Relaxed crystal structures

Ga2S3 (I-4m2), relaxed in HSE06+D3:
{"group": "I-4m2", "cell": {"a": 3.643, "c": 16.249}, "sites": [["S", "2a", 0, 0, 0], ["Ga", "4f", 0, 0.5, 0.0943], ["S", "4e", 0, 0, 0.3305]]}

HgGa2S4 (I-42m), relaxed in HSE06+D3:
{"group": "I-42m", "cell": {"a": 5.17, "c": 11.305}, "sites": [["Hg", "2a", 0, 0, 0], ["Ga", "4d", 0, 0.5, 0.25], ["S", "8i", 0.2786, 0.2786, 0.1303]]}

Ga2SnS5 (Imm2), relaxed in r2SCAN+rVV10:
{"group": "Imm2", "cell": {"a": 3.692, "b": 18.501, "c": 5.401}, "sites": [["Sn", "2a", 0, 0, 0], ["Ga", "4d", 0, 0.1967, 0.9763], ["S", "2b", 0, 0.5, 0.7846], ["S", "4d", 0, 0.1023, 0.7263], ["S", "4d", 0, 0.3009, 0.7389]]}

MgGa2S4 (P-3m1), relaxed in HSE06+D3:
{"group": "P-3m1", "cell": {"a": 3.669, "c": 12.006}, "sites": [["Mg", "1b", 0, 0, 0.5], ["Ga", "2d", "1/3", "2/3", 0.2079], ["S", "2d", "1/3", "2/3", 0.3886], ["S", "2d", "1/3", "2/3", 0.8739]]}

CdGa2S4 (I-4), relaxed in HSE06+D3:
{"group": "I-4", "cell": {"a": 5.504, "c": 10.086}, "sites": [["Cd", "2a", 0, 0, 0], ["Ga", "2b", 0, 0, 0.5], ["Ga", "2c", 0, 0.5, 0.25], ["S", "8g", 0.2715, 0.2665, 0.1377]]}

HgGa2Se2S2 (C2), relaxed in HSE06+D3:
{"group": "I2", "cell": {"a": 5.644, "b": 10.403, "c": 5.544, "beta": 91.43}, "sites": [["Hg", "2a", 0, 0.01, 0], ["Ga", "2a", 0, 0.5118, 0], ["Ga", "2b", 0, 0.754, 0.5], ["S", "4c", 0.272, 0.146, 0.2681], ["Se", "4c", 0.7154, 0.8665, 0.2508]]}

HgGa2SeS3 (P1), relaxed in HSE06+D3:
{"group": "P1", "cell": {"a": 5.565, "b": 5.508, "c": 6.475, "alpha": 64.14, "beta": 64.69, "gamma": 89.2}, "sites": [["Hg", "1a", 0, 0, 0], ["Ga", "1a", 0.5069, 0.5035, -0.0017], ["Ga", "1a", 0.7434, 0.2493, 0.5054], ["Se", "1a", 0.1424, 0.1052, 0.2917], ["S", "1a", 0.5942, 0.5985, 0.2714], ["S", "1a", 0.4062, 0.8665, 0.7264], ["S", "1a", 0.8677, 0.4085, 0.7246]]}
